Relaxed structures: Mn6Ge2P

Films of Mn6Ge2P with (10-10) faces were cut to different thicknesses. Each has the bulk's composition, and bare surfaces. Indices refer to the conventional cell of the ordered crystal (P-62m). The in-plane lattice was held at the bulk's, and all atoms relaxed.

The (10-10) surface of Mn6Ge2P (P-62m), 5.5 Å film, spin-polarized, relaxed in r2SCAN:
9
Lattice="6.3927 0 0 0 3.395 0 0 0 17.261" pbc="T T F"
Mn 1.809 1.698 6.579
Ge 6.385 0 6.65
Mn 4.004 0 7.214
Mn 1.683 0 8.631
P 3.267 1.698 8.631
Mn 5.814 1.698 8.631
Mn 4.004 0 10.047
Ge 6.385 0 10.611
Mn 1.809 1.698 10.682

The (10-10) surface of Mn6Ge2P (P-62m), 5.5 Å film, spin-polarized, relaxed in PBEsol:
9
Lattice="6.3172 0 0 0 3.0982 0 0 0 17.261" pbc="T T F"
Ge 6.294 0 6.703
Mn 1.882 1.549 6.678
Mn 3.953 0 7.164
Mn 1.619 0 8.631
P 3.247 1.549 8.631
Mn 5.62 1.549 8.631
Mn 3.953 0 10.097
Ge 6.294 0 10.558
Mn 1.882 1.549 10.583

The (10-10) surface of Mn6Ge2P (P-62m), 10.9 Å film, spin-polarized, relaxed in r2SCAN:
18
Lattice="6.3927 0 0 0 3.395 0 0 0 22.732" pbc="T T F"
Ge 6.369 0 6.604
Mn 1.797 1.698 6.568
Mn 3.99 0 7.182
Mn 1.657 0 8.603
P 3.236 1.698 8.621
Mn 5.752 1.698 8.565
Mn 3.997 0 9.961
Ge 0.015 0 10.434
Mn 1.954 1.698 10.793
Mn 5.15 1.698 11.939
Ge 3.212 0 12.298
Mn 0.8 0 12.771
Mn 4.853 0 14.129
P 0.04 1.698 14.111
Mn 2.556 1.698 14.167
Mn 0.794 0 15.55
Ge 3.173 0 16.128
Mn 4.993 1.698 16.164

The (10-10) surface of Mn6Ge2P (P-62m), 10.9 Å film, spin-polarized, relaxed in PBEsol:
18
Lattice="6.3172 0 0 0 3.0982 0 0 0 22.732" pbc="T T F"
Ge 6.289 0 6.654
Mn 1.871 1.549 6.673
Mn 3.948 0 7.174
Mn 1.605 0 8.622
P 3.201 1.549 8.648
Mn 5.628 1.549 8.597
Mn 3.937 0 10.011
Ge -0.001 0 10.424
Mn 1.95 1.549 10.754
Mn 5.108 1.549 11.978
Ge 3.158 0 12.308
Mn 0.779 0 12.721
Mn 4.763 0 14.11
P 0.042 1.549 14.084
Mn 2.47 1.549 14.135
Mn 0.789 0 15.558
Ge 3.13 0 16.078
Mn 5.03 1.549 16.059

The (10-10) surface of Mn6Ge2P (P-62m), 16.4 Å film, spin-polarized, relaxed in r2SCAN:
27
Lattice="6.3927 0 0 0 3.395 0 0 0 28.203" pbc="T T F"
Mn 1.793 1.698 6.536
Ge 6.367 0 6.569
Mn 3.986 0 7.146
Mn 5.747 1.698 8.532
Mn 1.65 0 8.575
P 3.228 1.698 8.586
Mn 3.99 0 9.928
Ge 0.007 0 10.404
Mn 1.943 1.698 10.762
Mn 5.15 1.698 11.923
Ge 3.209 0 12.258
Mn 0.796 0 12.74
Mn 4.833 0 14.101
P 0.012 1.698 14.101
Mn 2.525 1.698 14.101
Mn 0.796 0 15.463
Ge 3.209 0 15.945
Mn 5.15 1.698 16.28
Mn 1.943 1.698 17.441
Ge 0.007 0 17.799
Mn 3.99 0 18.275
Mn 1.65 0 19.628
P 3.228 1.698 19.617
Mn 5.747 1.698 19.671
Mn 3.986 0 21.057
Ge 6.367 0 21.634
Mn 1.793 1.698 21.667

The (10-10) surface of Mn6Ge2P (P-62m), 16.4 Å film, spin-polarized, relaxed in PBEsol:
27
Lattice="6.3172 0 0 0 3.0982 0 0 0 28.203" pbc="T T F"
Ge 6.286 0 6.655
Mn 1.87 1.549 6.673
Mn 3.945 0 7.177
Mn 1.598 0 8.624
P 3.194 1.549 8.649
Mn 5.628 1.549 8.598
Mn 3.935 0 10.004
Ge 6.311 0 10.43
Mn 1.936 1.549 10.76
Mn 5.102 1.549 11.978
Ge 3.166 0 12.282
Mn 0.788 0 12.742
Mn 4.763 0 14.101
P 0.012 1.549 14.101
Mn 2.465 1.549 14.101
Mn 0.788 0 15.461
Ge 3.166 0 15.921
Mn 5.102 1.549 16.225
Mn 1.936 1.549 17.443
Ge 6.311 0 17.772
Mn 3.935 0 18.199
Mn 1.598 0 19.579
P 3.194 1.549 19.554
Mn 5.628 1.549 19.605
Mn 3.945 0 21.026
Ge 6.286 0 21.548
Mn 1.87 1.549 21.53

The (10-10) surface of Mn6Ge2P (P-62m), 21.9 Å film, spin-polarized, relaxed in r2SCAN:
36
Lattice="6.3927 0 0 0 3.395 0 0 0 33.674" pbc="T T F"
Ge 6.367 0 6.538
Mn 1.793 1.698 6.506
Mn 3.985 0 7.115
Mn 1.649 0 8.546
Mn 5.745 1.698 8.502
P 3.226 1.698 8.553
Mn 3.987 0 9.896
Ge 0.004 0 10.374
Mn 1.94 1.698 10.733
Mn 5.149 1.698 11.895
Ge 3.209 0 12.226
Mn 0.797 0 12.708
Mn 4.829 0 14.075
P 0.008 1.698 14.066
Mn 2.523 1.698 14.069
Mn 0.789 0 15.431
Ge 3.2 0 15.914
Mn 5.139 1.698 16.249
Mn 1.942 1.698 17.424
Ge 0.003 0 17.76
Mn 3.986 0 18.243
Mn 1.632 0 19.599
P 3.204 1.698 19.608
Mn 5.719 1.698 19.605
Mn 3.993 0 20.966
Ge 0.012 0 21.448
Mn 1.953 1.698 21.779
Mn 5.137 1.698 22.941
Ge 3.2 0 23.3
Mn 0.791 0 23.778
Mn 4.845 0 25.128
P 0.03 1.698 25.121
Mn 2.548 1.698 25.172
Mn 0.789 0 26.559
Ge 3.171 0 27.136
Mn 4.989 1.698 27.168

The (10-10) surface of Mn6Ge2P (P-62m), 21.9 Å film, spin-polarized, relaxed in PBEsol:
36
Lattice="6.3172 0 0 0 3.0982 0 0 0 33.674" pbc="T T F"
Ge 6.281 0 6.652
Mn 1.865 1.549 6.671
Mn 3.941 0 7.174
Mn 1.594 0 8.622
P 3.19 1.549 8.647
Mn 5.625 1.549 8.595
Mn 3.931 0 10.002
Ge 6.308 0 10.429
Mn 1.934 1.549 10.76
Mn 5.101 1.549 11.979
Ge 3.165 0 12.281
Mn 0.787 0 12.739
Mn 4.761 0 14.102
P 0.01 1.549 14.1
Mn 2.467 1.549 14.101
Mn 0.791 0 15.454
Ge 3.166 0 15.927
Mn 5.096 1.549 16.229
Mn 1.938 1.549 17.445
Ge 0.008 0 17.747
Mn 3.949 0 18.22
Mn 1.603 0 19.571
P 3.169 1.549 19.574
Mn 5.625 1.549 19.573
Mn 3.945 0 20.935
Ge 0.007 0 21.393
Mn 1.942 1.549 21.695
Mn 5.092 1.549 22.914
Ge 3.149 0 23.245
Mn 0.773 0 23.672
P 0.032 1.549 25.027
Mn 4.753 0 25.051
Mn 2.467 1.549 25.079
Mn 0.782 0 26.5
Ge 3.123 0 27.022
Mn 5.023 1.549 27.003
